Relaxed point defects in Ba4HfN4 (P-1)

Each is one defect in a periodic cell, named by the atoms that it adds and removes. Nearby atoms may have rearranged, and its site needn't be the most stable one. Unless it was free, the lattice is the bulk crystal's, which may come from another functional.

Ba in place of one N atom (Ba25Hf6N23, charge +5), loosely relaxed in r2SCAN:
54
Lattice="-1.5794 6.6244 8.5406 -9.1518 -6.9457 0.049 0.5249 -5.5916 10.319" pbc="T T T"
Ba -2.405 -1.745 0.339
N -4.991 -3.014 3.519
N -0.502 -0.167 3.604
Ba -6.881 -5.348 3.752
Ba -2.525 -1.733 4.296
Ba -1.544 1.93 5.014
Ba -6.37 -1.604 5.45
N -3.751 0.399 5.542
Ba -3.869 -4.497 5.707
N -8.239 -3.852 5.751
Ba -8.689 -8.015 6.209
N -5.937 -6.215 6.404
N -1.394 -3.453 6.486
Hf -4.728 1.91 6.542
N -3.208 3.194 7.107
Hf -7.059 -4.684 7.214
Ba -9.959 -2.008 7.399
Hf 0.054 -4.286 7.746
N -5.588 -3.257 7.651
Ba -3.731 -0.95 7.736
N -5.615 0.846 8.106
N -7.837 -9.664 8.318
Ba -5.652 -7.967 8.34
Ba -8.272 1.226 8.309
Ba -1.459 1.837 8.847
N -7.716 -5.487 9.016
N -0.802 -5.285 9.394
Ba -2.118 -3.043 9.394
Ba -4.766 -4.882 9.468
Ba -6.465 -1.456 9.547
N -9.083 -0.918 9.833
N -2.243 -0.415 10.141
Ba -8.592 -7.764 10.174
Ba -4.673 1.82 10.49
N -2.36 3.587 10.602
N -4.549 -2.816 11.029
Ba -7.389 -4.36 11.328
Hf -10.12 -1.954 11.29
Hf -3.283 -1.265 11.744
Ba 0.047 -4.244 11.782
N -6.931 -9.209 11.94
Hf -5.526 -7.859 12.319
N -4.417 0.19 12.61
N -9.032 -2.845 12.82
Ba -1.796 1.87 12.819
N -6.543 -6.284 13.012
N -2.108 -2.131 13.207
Ba -6.418 -1.437 13.326
Ba -4.002 -4.342 13.405
Ba -8.756 -7.97 13.851
Ba -7.686 -4.307 14.749
Ba -3.281 -0.643 15.294
N -9.57 -6.01 15.406
N -5.402 -2.73 15.464

Ba in place of one N atom (Ba25Hf6N23, charge +2, atomic moments summing to 0.3 μB), loosely relaxed in r2SCAN:
54
Lattice="-1.5794 6.6244 8.5406 -9.1518 -6.9457 0.049 0.5249 -5.5916 10.319" pbc="T T T"
Ba -2.254 -1.668 0.343
N -0.482 -0.146 3.575
Ba -6.907 -5.359 3.719
N -5.129 -3.048 3.765
Ba -2.573 -1.666 4.3
Ba -1.467 1.95 5.001
N -3.552 0.336 5.634
Ba -6.303 -1.571 5.651
Ba -3.998 -4.566 5.76
N -8.31 -3.702 5.913
Ba -8.443 -7.86 6.117
N -6.115 -6.19 6.23
Hf -4.649 1.798 6.565
N -1.533 -3.217 6.751
N -3.233 3.203 7.072
Hf -7.056 -4.655 7.251
Ba -9.93 -1.86 7.437
Hf 0.121 -4.077 7.691
N -5.558 -3.291 7.657
Ba -3.408 -1.112 7.895
N -7.547 -9.631 8.07
N -5.484 0.708 8.147
Ba -5.336 -7.855 8.226
Ba -8.13 1.341 8.294
Ba -1.473 1.839 8.643
N -7.857 -5.463 9.012
Ba -2.867 -4.003 9.155
N -0.524 -5.099 9.346
Ba -6.446 -1.644 9.565
N -9.062 -0.778 9.749
Ba -8.629 -8.031 9.909
N -2.092 -0.285 10.168
Ba -5.607 -5.004 10.419
Ba -4.603 1.788 10.395
N -2.114 3.551 10.527
N -4.437 -2.686 11.145
Hf -10.031 -1.852 11.212
Ba -8.689 -5.02 11.479
Ba 0.009 -4.089 11.733
Hf -3.077 -1.256 11.726
N -6.962 -9.154 11.903
Hf -5.519 -7.855 12.458
N -8.762 -2.652 12.638
N -4.263 0.185 12.633
N -6.481 -6.124 12.88
Ba -2.313 2.039 13.02
N -1.918 -2.158 13.201
Ba -6.263 -1.527 13.174
Ba -3.899 -4.328 13.417
Ba -8.682 -7.915 13.902
Ba -7.602 -4.266 14.619
N -9.835 -5.814 15.011
Ba -3.157 -0.658 15.323
N -5.297 -2.913 15.415

Ba in place of one N atom (Ba25Hf6N23, charge +4, atomic moments summing to 0.4 μB), loosely relaxed in r2SCAN:
54
Lattice="-1.5794 6.6244 8.5406 -9.1518 -6.9457 0.049 0.5249 -5.5916 10.319" pbc="T T T"
Ba -2.374 -1.738 0.343
N -4.994 -3.005 3.564
N -0.502 -0.172 3.596
Ba -6.886 -5.345 3.767
Ba -2.529 -1.745 4.296
Ba -1.547 1.922 5.005
Ba -6.396 -1.598 5.477
N -3.743 0.388 5.533
Ba -3.873 -4.483 5.716
N -8.256 -3.862 5.758
Ba -8.69 -8.016 6.214
N -5.928 -6.195 6.398
N -1.375 -3.432 6.474
Hf -4.721 1.897 6.533
N -3.203 3.181 7.094
Hf -7.047 -4.669 7.216
Ba -9.967 -2.018 7.391
N -5.592 -3.228 7.629
Hf 0.061 -4.283 7.738
Ba -3.74 -0.948 7.733
N -5.621 0.832 8.088
N -7.848 -9.659 8.337
Ba -5.637 -7.993 8.331
Ba -8.271 1.225 8.314
Ba -1.459 1.829 8.855
N -7.725 -5.469 9.014
N -0.801 -5.269 9.374
Ba -2.098 -3.016 9.377
Ba -4.717 -4.894 9.468
Ba -6.469 -1.473 9.531
N -9.097 -0.942 9.817
Ba -8.56 -7.753 10.191
N -2.216 -0.421 10.152
Ba -4.713 1.848 10.481
N -2.349 3.554 10.643
N -4.543 -2.807 11.023
Ba -7.367 -4.353 11.316
Hf -10.119 -1.965 11.295
Hf -3.286 -1.259 11.742
Ba 0.052 -4.252 11.767
N -6.947 -9.238 11.945
Hf -5.564 -7.859 12.364
N -4.426 0.206 12.589
N -9.013 -2.832 12.827
Ba -1.788 1.858 12.813
N -6.611 -6.271 13.018
N -2.131 -2.119 13.224
Ba -6.422 -1.422 13.332
Ba -4.01 -4.355 13.394
Ba -8.769 -7.978 13.857
Ba -7.678 -4.308 14.737
Ba -3.295 -0.647 15.29
N -9.55 -6.015 15.418
N -5.376 -2.744 15.441

Ba in place of one Hf atom (Ba25Hf5N24, charge -2), relaxed in r2SCAN:
54
Lattice="-1.5794 6.6244 8.5406 -9.1518 -6.9457 0.049 0.5249 -5.5916 10.319" pbc="T T T"
Ba -2.444 -1.63 0.257
N -0.253 -0.038 3.586
Ba -6.942 -5.386 3.689
N -4.658 -3.124 3.949
Ba -2.378 -1.722 4.265
Ba -1.507 1.968 4.951
Ba -6.158 -1.589 5.49
N -3.634 0.355 5.617
N -8.287 -3.743 5.748
Ba -3.796 -4.586 5.808
Ba -8.522 -7.827 6.213
N -6.051 -6.114 6.239
N -1.369 -3.184 6.283
Hf -4.663 1.855 6.567
N -3.165 3.205 7.024
Hf -7.08 -4.614 7.192
Ba -10.052 -1.892 7.239
Hf -0.152 -4.069 7.707
N -5.699 -3.158 7.743
Ba -3.417 -1.145 7.834
N -5.553 0.883 8.194
N -7.921 -9.585 8.285
Ba -5.596 -7.63 8.393
N -8.029 -5.681 8.703
Ba -1.465 1.956 8.836
N -1.018 -5.16 9.221
Ba -3.62 -4.171 9.357
Ba -6.455 -1.388 9.526
N -9.102 -1.005 9.554
Ba -8.853 -7.93 10.098
N -2.389 -0.283 10.121
N -4.406 -6.326 10.253
Ba -4.52 1.791 10.562
N -2.313 3.642 10.737
Ba -6.873 -4.601 10.937
Hf -10.007 -1.888 11.195
N -4.702 -2.644 11.338
Ba -0.31 -4.126 11.683
Hf -3.221 -1.28 11.758
N -7.428 -9.499 11.86
Ba -5.364 -7.887 12.118
N -8.746 -2.701 12.609
N -4.229 0.205 12.725
Ba -1.568 1.921 12.77
N -6.754 -5.984 13.206
N -1.973 -2.163 13.156
Ba -6.344 -1.471 13.31
Ba -4.093 -4.46 13.361
Ba -8.61 -7.854 13.859
Ba -7.741 -4.158 14.748
Ba -3.237 -0.631 15.271
N -9.802 -5.856 15.35
N -5.297 -2.835 15.425
Ba -7.876 -4.319 18.546

Ba in place of one Hf atom (Ba25Hf5N24, charge -1, atomic moments summing to 0.7 μB), loosely relaxed in r2SCAN:
54
Lattice="-1.5794 6.6244 8.5406 -9.1518 -6.9457 0.049 0.5249 -5.5916 10.319" pbc="T T T"
Ba -2.417 -1.642 0.269
N -0.285 -0.049 3.577
Ba -6.968 -5.388 3.693
N -4.652 -3.102 3.889
Ba -2.375 -1.728 4.256
Ba -1.513 1.975 4.955
Ba -6.177 -1.537 5.522
N -3.631 0.346 5.615
N -8.263 -3.745 5.742
Ba -3.795 -4.575 5.783
Ba -8.53 -7.833 6.204
N -6.016 -6.117 6.24
N -1.381 -3.19 6.282
Hf -4.664 1.845 6.567
N -3.171 3.201 7.035
Hf -7.06 -4.613 7.19
Ba -10.049 -1.898 7.236
Hf -0.169 -4.066 7.717
N -5.676 -3.159 7.73
Ba -3.397 -1.16 7.834
N -5.557 0.854 8.177
N -7.938 -9.577 8.296
Ba -5.631 -7.659 8.374
N -8 -5.688 8.702
Ba -1.446 1.945 8.825
N -1.057 -5.147 9.233
Ba -3.663 -4.194 9.369
Ba -6.455 -1.394 9.526
N -9.11 -0.997 9.553
Ba -8.835 -7.913 10.12
N -2.375 -0.287 10.12
N -4.451 -6.33 10.333
Ba -4.505 1.769 10.528
N -2.315 3.641 10.71
Ba -6.927 -4.582 10.971
Hf -10.014 -1.891 11.184
N -4.689 -2.655 11.322
Ba -0.281 -4.106 11.673
Hf -3.213 -1.283 11.752
N -7.354 -9.474 11.877
Ba -5.321 -7.855 12.134
N -8.756 -2.709 12.596
N -4.234 0.202 12.716
Ba -1.584 1.919 12.773
N -6.751 -5.985 13.228
N -1.965 -2.158 13.155
Ba -6.344 -1.472 13.296
Ba -4.086 -4.452 13.369
Ba -8.618 -7.842 13.867
Ba -7.76 -4.147 14.747
Ba -3.236 -0.638 15.263
N -9.81 -5.853 15.369
N -5.308 -2.836 15.434
Ba -7.863 -4.325 18.538

Hf in place of one N atom (Ba24Hf7N23, charge +1, atomic moments summing to 0.9 μB), loosely relaxed in r2SCAN:
54
Lattice="-1.5794 6.6244 8.5406 -9.1518 -6.9457 0.049 0.5249 -5.5916 10.319" pbc="T T T"
Ba -2.343 -1.602 0.643
Hf -8.58 -8.15 2.907
N -1.009 0.05 3.145
N -4.899 -2.98 3.386
Ba -7.011 -4.988 3.457
Ba -2.597 -1.83 4.165
N -7.415 -7.984 4.758
Ba -1.4 1.929 4.956
Ba -6.23 -1.253 5.467
Ba -3.971 -4.505 5.58
N -8.268 -3.342 5.615
N -3.289 0.147 5.864
Hf -6.524 -6.915 6.252
N -1.597 -3.453 6.388
Ba -0.365 -1.068 6.467
Hf -4.494 1.614 6.653
Hf -7.303 -4.168 7.153
Ba -10.178 -1.868 7.378
N -3.26 3.13 7.353
N -5.616 -3.147 7.532
N -7.699 -6.173 7.691
Hf -0.234 -4.221 7.756
Ba -3.439 -1.365 8.045
N -5.611 0.664 8.142
N -8.058 -9.694 8.293
Ba -4.965 -8.321 8.811
Ba -1.389 2.012 9.008
Ba -3.65 -4.565 9.179
N -1.048 -5.24 9.351
Ba -6.575 -1.499 9.522
Ba -8.423 -7.723 9.883
N -9.227 -0.648 9.863
N -1.983 -0.38 10.162
Ba -4.753 1.777 10.414
N -4.488 -6.582 10.785
Ba -6.519 -4.727 10.871
N -2.047 3.675 10.976
N -4.516 -2.76 11.114
N -6.756 -9.037 11.529
Ba -0.236 -3.841 11.465
Hf -3.065 -1.334 11.661
Hf -5.491 -7.601 12.281
N -4.149 0.173 12.543
Ba -1.902 1.74 12.811
N -6.609 -6.068 13.123
Ba -6.039 -1.639 13.126
N -2.016 -2.18 13.222
Ba -3.757 -4.462 13.354
Ba -8.749 -7.685 13.795
Ba -7.918 -3.977 14.679
Ba -3.327 -0.804 15.299
N -9.787 -5.891 15.376
N -5.136 -3.233 15.43
Ba -7.871 -4.464 18.493

Hf in place of one N atom (Ba24Hf7N23, charge +3, atomic moments summing to 1 μB), loosely relaxed in r2SCAN:
54
Lattice="-1.5794 6.6244 8.5406 -9.1518 -6.9457 0.049 0.5249 -5.5916 10.319" pbc="T T T"
Ba -2.61 -1.831 0.403
N -4.849 -2.699 3.516
N -0.377 -0.223 3.488
Ba -7.261 -5.323 3.761
Ba -2.413 -1.716 4.265
Ba -1.672 1.936 4.8
Ba -3.831 -4.434 5.476
Ba -6.09 -1.295 5.573
N -3.632 0.298 5.617
N -5.87 -6.088 6.073
N -8.537 -4.04 6.052
Ba -8.454 -7.766 6.257
N -1.525 -3.248 6.512
Hf -4.664 1.855 6.5
N -3.198 3.31 6.915
Hf -6.857 -4.629 7.143
N -5.414 -3.168 7.473
Ba -10.211 -1.76 7.462
Ba -3.2 -1.335 7.762
N -5.89 0.907 7.877
Hf -0.238 -3.973 7.959
Ba -0.962 1.902 8.132
N -8.011 -9.437 8.378
Ba -5.615 -7.644 8.558
N -7.571 -5.685 8.744
Ba -6.338 -1.499 9.303
Ba -3.769 -4.46 9.399
N -1.056 -5.067 9.531
N -8.877 -0.819 9.911
N -2.181 -0.294 9.992
Ba -8.66 -7.748 10.3
Ba -5.952 1.782 10.405
Hf -2.784 1.455 10.646
N -4.67 -6.611 10.842
Ba -7.02 -4.554 11.083
N -4.607 -2.594 11.184
Hf -9.861 -1.914 11.268
Hf -3.084 -1.318 11.618
Ba -0.156 -4.045 11.721
N -6.849 -9.159 11.907
N -3.765 0.623 12.154
Hf -5.627 -7.562 12.418
N -8.733 -2.598 12.827
N -1.861 -2.076 13.039
Ba -6.349 -1.424 13.185
N -6.787 -6.106 13.32
Ba -4.071 -4.484 13.283
Ba -1.411 2.119 13.305
Ba -8.682 -7.802 14.189
Ba -7.631 -4.099 14.965
N -5.152 -2.851 15.234
Ba -3.375 -0.669 15.255
N -9.786 -5.772 15.662
Ba -7.977 -4.306 18.518

Hf in place of one N atom (Ba24Hf7N23, charge +5), loosely relaxed in r2SCAN:
54
Lattice="-1.5794 6.6244 8.5406 -9.1518 -6.9457 0.049 0.5249 -5.5916 10.319" pbc="T T T"
Ba -2.697 -1.742 0.474
Ba -6.077 -5.183 2.686
N -4.542 -2.689 3.051
N -0.207 0.044 3.967
Ba -2.314 -1.746 4.223
N -6.877 -4.788 5.107
Ba -1.691 2.003 5.139
Hf -7.691 -6.669 5.214
Ba -6.022 -1.275 5.347
Ba -3.983 -4.404 5.488
N -3.709 0.266 5.695
N -1.605 -3.514 6.436
Hf -4.771 1.749 6.711
Hf -7.163 -4.394 7.059
Ba -0.688 -1.101 7.15
N -7.79 -6.355 7.293
N -3.299 3.085 7.312
Ba -10.287 -1.783 7.636
N -5.59 -3.397 7.752
Hf -0.25 -4.236 7.859
Ba -3.768 -1.248 8.068
N -5.625 0.693 8.294
Ba -5.706 -7.787 8.403
N -8.178 -9.615 8.454
Ba -1.393 2.044 8.915
N -1.064 -5.246 9.45
Ba -3.631 -4.354 9.419
Ba -6.658 -1.51 9.547
N -9.214 -0.579 9.77
N -2.177 -0.398 10.086
Ba -8.629 -7.707 10.257
Ba -4.354 1.775 10.403
N -4.893 -6.446 10.564
N -2.073 3.756 10.798
Ba -6.705 -4.561 11
Hf -9.917 -1.664 11.33
N -4.647 -2.653 11.368
N -6.897 -9.019 11.719
Ba -0.075 -3.971 11.672
Hf -3.078 -1.299 11.749
Hf -5.541 -7.52 12.187
N -4.065 0.274 12.69
N -8.432 -1.688 12.81
Ba -1.793 1.755 12.913
N -6.594 -6.063 13.235
N -1.848 -2.084 13.238
Ba -3.986 -4.534 13.411
Ba -5.912 -1.504 13.429
Ba -8.473 -7.978 14.108
Ba -8.01 -4.006 14.589
Ba -3.11 -0.58 15.355
N -9.813 -5.96 15.486
N -5.647 -3.092 15.696
Ba -7.782 -4.31 18.24

Hf in place of one N atom (Ba24Hf7N23, charge -1, atomic moments summing to 2 μB), loosely relaxed in r2SCAN:
54
Lattice="-1.5794 6.6244 8.5406 -9.1518 -6.9457 0.049 0.5249 -5.5916 10.319" pbc="T T T"
Ba -2.17 -1.698 0.271
Hf -6.141 -2.702 2.204
N -0.43 -0.169 3.593
Ba -7.057 -5.55 3.799
N -5.155 -3.443 3.765
Ba -2.624 -1.634 4.031
Ba -1.508 1.972 5.018
Ba -6.289 -1.623 5.528
N -3.641 0.366 5.579
Ba -3.843 -4.512 5.747
N -8.308 -3.688 5.844
Ba -8.632 -7.887 6.198
N -6.009 -6.081 6.224
N -1.437 -3.073 6.465
Hf -4.683 1.849 6.572
N -3.132 3.188 6.938
Hf -7.044 -4.605 7.206
Ba -9.934 -1.839 7.278
Hf -0.068 -4.033 7.713
N -5.631 -3.13 7.651
Ba -3.35 -1.095 7.759
N -5.496 0.768 8.147
N -7.717 -9.617 8.178
Ba -5.639 -7.71 8.31
N -7.984 -5.631 8.736
Ba -1.434 1.887 8.792
N -0.887 -5.075 9.267
Ba -3.417 -3.947 9.306
Ba -6.4 -1.385 9.497
N -9.103 -0.885 9.658
Ba -8.766 -7.907 10.108
N -2.276 -0.323 10.092
Ba -4.628 1.845 10.437
N -2.232 3.601 10.619
Ba -7.172 -4.456 10.938
Hf -10.019 -1.896 11.22
Hf -4.445 -6.328 11.28
N -4.674 -2.524 11.252
Ba -0.232 -4.194 11.689
Hf -3.191 -1.187 11.733
N -7.261 -9.346 12.083
N -8.758 -2.63 12.693
N -4.201 0.295 12.717
N -5.751 -6.16 12.795
Ba -1.812 1.959 12.753
N -1.94 -2.08 13.154
Ba -6.34 -1.41 13.327
Ba -3.994 -4.045 13.502
Ba -8.831 -7.866 13.826
Ba -7.764 -4.29 14.58
N -9.801 -5.858 15.307
Ba -3.254 -0.496 15.381
N -5.449 -2.865 15.527
Ba -7.677 -4.197 18.57

Hf in place of one N atom (Ba24Hf7N23, charge -3), relaxed in r2SCAN:
54
Lattice="-1.5794 6.6244 8.5406 -9.1518 -6.9457 0.049 0.5249 -5.5916 10.319" pbc="T T T"
Ba -2.531 -1.666 0.387
N -4.866 -2.893 3.443
N -0.339 -0.048 3.537
Ba -7.147 -5.06 3.642
Ba -2.446 -1.689 4.198
Ba -1.381 1.901 5.09
Ba -6.146 -1.337 5.496
Ba -3.851 -4.444 5.696
N -8.349 -3.167 5.837
N -3.393 0.247 5.812
Hf -6.029 -6.475 5.912
Ba -8.577 -8.088 6.067
N -1.454 -3.092 6.327
Hf -4.575 1.687 6.65
N -3.291 3.233 7.096
Hf -7.278 -4.158 7.28
Ba -10.226 -1.855 7.288
N -5.595 -3.005 7.629
Hf -0.268 -4.077 7.74
Ba -3.191 -1.416 7.949
N -7.889 -9.746 8.339
N -5.548 0.818 8.28
Ba -8.317 1.21 8.298
Ba -5.193 -8.217 8.552
N -8.235 -4.989 8.867
Ba -1.653 1.882 8.943
N -1.227 -5.069 9.283
Ba -3.934 -4.588 9.306
Ba -6.449 -1.427 9.519
N -9.216 -0.885 9.549
Ba -8.429 -7.678 9.872
N -1.861 -0.604 10.167
Ba -4.831 1.815 10.654
N -2.449 3.717 10.69
N -4.676 -6.709 10.76
Ba -6.972 -4.533 11.099
N -4.523 -2.735 11.127
Hf -10.056 -1.879 11.143
Ba -0.208 -3.964 11.535
Hf -2.994 -1.416 11.688
N -6.988 -9.105 11.762
Hf -5.593 -7.666 12.329
N -8.806 -2.957 12.427
N -3.918 0.152 12.597
Ba -1.719 1.91 12.735
Ba -6.097 -1.634 13.046
N -1.972 -2.446 13.19
N -6.689 -6.204 13.259
Ba -3.954 -4.476 13.392
Ba -8.806 -7.755 13.874
Ba -7.82 -4.127 14.706
Ba -3.355 -0.741 15.193
N -10.04 -5.855 15.287
N -5.264 -3.262 15.439

Hf in place of one N atom (Ba24Hf7N23, charge +2, atomic moments summing to 0.3 μB), loosely relaxed in r2SCAN:
54
Lattice="-1.5794 6.6244 8.5406 -9.1518 -6.9457 0.049 0.5249 -5.5916 10.319" pbc="T T T"
Ba -2.524 -1.736 0.377
N -0.4 -0.264 3.514
N -4.876 -2.74 3.558
Ba -7.162 -5.275 3.7
Ba -2.461 -1.707 4.329
Ba -1.615 1.922 4.816
Ba -3.865 -4.49 5.45
Ba -6.141 -1.327 5.596
N -3.642 0.325 5.598
N -5.904 -6.098 6.136
N -8.538 -3.951 6.076
Ba -8.411 -7.698 6.239
Hf -4.677 1.865 6.49
N -1.618 -3.22 6.586
N -3.211 3.319 6.919
Hf -6.884 -4.611 7.167
Ba -10.166 -1.776 7.366
N -5.446 -3.157 7.514
Ba -3.293 -1.298 7.797
N -5.905 0.852 7.834
Hf -0.258 -3.954 7.961
Ba -1.026 1.935 8.153
N -7.948 -9.461 8.291
Ba -5.581 -7.628 8.532
N -7.617 -5.668 8.757
Ba -3.797 -4.442 9.389
Ba -6.456 -1.491 9.359
N -1.079 -5.014 9.538
N -9.068 -0.869 9.768
N -2.143 -0.415 10.017
Ba -8.635 -7.763 10.233
Ba -5.618 1.89 10.306
N -4.617 -6.667 10.843
Hf -2.544 1.333 10.79
Ba -7.058 -4.578 11.118
N -4.656 -2.615 11.182
Hf -9.908 -1.925 11.24
Hf -3.083 -1.41 11.634
Ba -0.134 -4.084 11.737
N -6.915 -9.108 11.935
N -3.631 0.541 12.244
Hf -5.607 -7.58 12.431
N -8.686 -2.579 12.746
N -1.931 -2.282 13.046
Ba -6.36 -1.392 13.144
N -6.754 -6.115 13.334
Ba -4.066 -4.488 13.298
Ba -1.406 2.317 13.37
Ba -8.751 -7.76 14.05
Ba -7.602 -4.089 14.986
Ba -3.366 -0.67 15.216
N -5.179 -2.822 15.258
N -9.853 -5.765 15.623
Ba -7.949 -4.256 18.57

Hf in place of one N atom (Ba24Hf7N23, charge +4, atomic moments summing to 0.3 μB), loosely relaxed in r2SCAN:
54
Lattice="-1.5794 6.6244 8.5406 -9.1518 -6.9457 0.049 0.5249 -5.5916 10.319" pbc="T T T"
Ba -2.715 -1.756 0.478
Ba -6.068 -5.149 2.75
N -4.525 -2.711 2.962
N -0.23 0.022 4.015
Ba -2.328 -1.794 4.217
N -7.13 -4.57 5.085
Hf -7.697 -6.557 5.203
Ba -1.685 2.012 5.169
Ba -6.034 -1.268 5.356
Ba -3.983 -4.446 5.597
N -3.673 0.232 5.721
N -1.613 -3.527 6.44
Hf -4.762 1.696 6.734
Hf -7.234 -4.3 7.093
Ba -0.673 -1.09 7.09
N -7.801 -6.297 7.267
N -3.324 3.087 7.31
N -5.604 -3.342 7.703
Ba -10.283 -1.763 7.664
Hf -0.245 -4.238 7.855
Ba -3.739 -1.271 8.105
Ba -5.641 -7.73 8.294
N -5.609 0.662 8.327
N -8.168 -9.613 8.405
Ba -1.39 2.048 8.949
Ba -3.628 -4.413 9.349
N -1.047 -5.241 9.461
Ba -6.669 -1.502 9.585
N -9.238 -0.535 9.799
N -2.112 -0.405 10.113
Ba -8.566 -7.686 10.192
Ba -4.358 1.76 10.429
N -4.92 -6.477 10.52
N -2.053 3.758 10.836
Ba -6.661 -4.544 11.001
N -4.589 -2.69 11.301
Hf -9.904 -1.639 11.36
N -6.916 -9.03 11.73
Ba -0.077 -3.954 11.673
Hf -3.051 -1.334 11.741
Hf -5.552 -7.529 12.158
N -4.058 0.236 12.661
N -8.374 -1.54 12.794
Ba -1.806 1.699 12.917
N -6.599 -6.082 13.223
N -1.865 -2.153 13.25
Ba -4 -4.546 13.423
Ba -5.874 -1.576 13.459
Ba -8.465 -8.015 14.1
Ba -8.024 -4.025 14.571
Ba -3.132 -0.604 15.378
N -9.808 -5.955 15.483
N -5.673 -3.268 15.705
Ba -7.768 -4.253 18.251

Hf in place of one N atom (Ba24Hf7N23, charge +6, atomic moments summing to 0.4 μB), loosely relaxed in r2SCAN:
54
Lattice="-1.5794 6.6244 8.5406 -9.1518 -6.9457 0.049 0.5249 -5.5916 10.319" pbc="T T T"
Ba -2.705 -1.775 0.462
Ba -6.071 -5.157 2.715
N -4.546 -2.686 3.043
N -0.214 0.052 3.978
Ba -2.313 -1.779 4.192
N -7.037 -4.615 5.092
Hf -7.732 -6.562 5.228
Ba -1.728 2.012 5.15
Ba -6.026 -1.235 5.307
Ba -4.005 -4.428 5.518
N -3.724 0.263 5.659
N -1.638 -3.564 6.478
Hf -4.778 1.735 6.72
Hf -7.262 -4.26 7.046
Ba -0.67 -1.129 7.061
N -7.859 -6.201 7.323
N -3.284 3.06 7.314
Ba -10.288 -1.763 7.671
N -5.609 -3.453 7.772
Hf -0.228 -4.247 7.87
Ba -3.754 -1.266 8.026
N -5.602 0.671 8.308
N -8.157 -9.596 8.376
Ba -5.736 -7.739 8.357
Ba -1.385 2.007 8.921
Ba -3.578 -4.358 9.415
N -0.997 -5.259 9.492
Ba -6.599 -1.479 9.613
N -9.166 -0.61 9.811
N -2.225 -0.387 10.078
Ba -8.68 -7.779 10.243
Ba -4.342 1.746 10.406
N -4.857 -6.459 10.536
Ba -6.694 -4.602 10.937
N -1.989 3.721 10.851
N -4.635 -2.701 11.363
Hf -9.866 -1.667 11.386
N -6.892 -9.025 11.7
Ba -0.038 -3.997 11.727
Hf -3.091 -1.318 11.743
Hf -5.531 -7.525 12.156
N -4.104 0.24 12.693
N -8.405 -1.551 12.895
Ba -1.807 1.709 12.917
N -6.577 -6.056 13.19
N -1.837 -2.075 13.221
Ba -3.967 -4.598 13.328
Ba -5.876 -1.583 13.466
Ba -8.461 -7.985 14.064
Ba -8.015 -4.008 14.577
Ba -3.077 -0.568 15.344
N -9.805 -5.979 15.496
N -5.731 -3.118 15.791
Ba -7.747 -4.284 18.223

Hf in place of one N atom (Ba24Hf7N23, charge -2, atomic moments summing to 1.5 μB), relaxed in r2SCAN:
54
Lattice="-1.5794 6.6244 8.5406 -9.1518 -6.9457 0.049 0.5249 -5.5916 10.319" pbc="T T T"
Ba -2.135 -1.704 0.272
Hf -6.149 -2.742 2.191
N -0.422 -0.181 3.601
N -5.136 -3.505 3.741
Ba -7.061 -5.554 3.801
Ba -2.641 -1.622 3.984
Ba -1.525 1.96 5
Ba -6.285 -1.623 5.483
N -3.663 0.344 5.564
Ba -3.839 -4.502 5.778
N -8.323 -3.684 5.836
Ba -8.644 -7.878 6.199
N -6.034 -6.067 6.222
N -1.439 -3.067 6.458
Hf -4.682 1.837 6.569
N -3.121 3.17 6.911
Hf -7.055 -4.589 7.203
Ba -9.924 -1.812 7.274
N -5.641 -3.108 7.632
Hf -0.07 -4.017 7.71
Ba -3.351 -1.111 7.771
N -7.717 -9.604 8.18
N -5.486 0.766 8.153
Ba -5.632 -7.681 8.302
N -8.005 -5.625 8.725
Ba -1.449 1.889 8.793
N -0.865 -5.081 9.259
Ba -3.414 -3.961 9.363
Ba -6.415 -1.384 9.485
N -9.108 -0.876 9.662
Ba -8.771 -7.921 10.112
N -2.267 -0.304 10.108
Ba -4.645 1.869 10.456
N -2.215 3.596 10.634
Ba -7.142 -4.502 10.927
Hf -10.006 -1.898 11.228
Hf -4.413 -6.408 11.287
N -4.698 -2.469 11.262
Ba -0.225 -4.219 11.685
Hf -3.188 -1.169 11.744
N -7.308 -9.35 12.126
N -8.734 -2.597 12.705
N -5.739 -6.194 12.788
N -4.17 0.311 12.755
Ba -1.812 1.964 12.759
N -1.948 -2.095 13.151
Ba -6.327 -1.386 13.339
Ba -4.034 -4.05 13.472
Ba -8.839 -7.86 13.824
Ba -7.772 -4.271 14.57
N -9.797 -5.837 15.303
Ba -3.249 -0.49 15.403
N -5.459 -2.881 15.539
Ba -7.643 -4.164 18.557

Hf in place of one Ba atom (Ba23Hf7N24, charge +2), loosely relaxed in r2SCAN:
54
Lattice="-1.5794 6.6244 8.5406 -9.1518 -6.9457 0.049 0.5249 -5.5916 10.319" pbc="T T T"
Ba -2.387 -1.616 0.415
N -0.445 -0.025 3.544
Ba -6.939 -5.304 3.609
N -4.683 -3.351 3.716
Ba -2.384 -1.75 4.353
Ba -1.563 2.004 4.988
Hf -3.827 -4.695 5.189
Ba -6.107 -1.43 5.642
N -3.627 0.286 5.609
N -8.17 -3.885 5.736
Ba -8.326 -7.586 6.148
N -5.358 -5.774 6.119
N -2.184 -3.944 6.306
Hf -4.703 1.771 6.571
Hf -6.793 -4.559 7.132
N -3.261 3.151 7.177
Ba -10.121 -1.811 7.289
Hf -0.412 -4.141 7.619
N -5.682 -3.027 7.831
Ba -3.428 -1.214 7.938
N -8.261 -9.512 8.023
N -5.666 0.681 8.061
Ba -5.491 -7.665 8.571
N -7.572 -5.785 8.636
Ba -1.304 2.007 8.819
Ba -3.733 -4.416 9.22
N -1.026 -5.077 9.312
Ba -6.545 -1.423 9.635
N -9.257 -0.756 9.602
Ba -8.771 -7.888 10.024
N -2.304 -0.151 10.222
Ba -4.584 1.857 10.247
N -2.257 3.641 10.674
N -4.551 -6.747 10.919
Ba -6.716 -4.786 11.008
N -4.591 -2.645 11.23
Hf -10.063 -1.815 11.209
Ba -0.112 -4.062 11.601
Hf -3.266 -1.171 11.749
N -6.847 -9.119 11.807
Hf -5.418 -7.801 12.467
N -4.444 0.436 12.647
N -8.779 -2.505 12.701
Ba -1.826 1.807 12.672
N -2.076 -1.974 13.22
Ba -6.307 -1.531 13.336
N -6.481 -6.313 13.358
Ba -3.98 -4.435 13.353
Ba -8.661 -7.871 13.946
Ba -7.888 -4.209 14.68
Ba -3.373 -0.606 15.297
N -9.938 -5.874 15.352
N -5.437 -2.92 15.508
Ba -7.801 -4.251 18.436
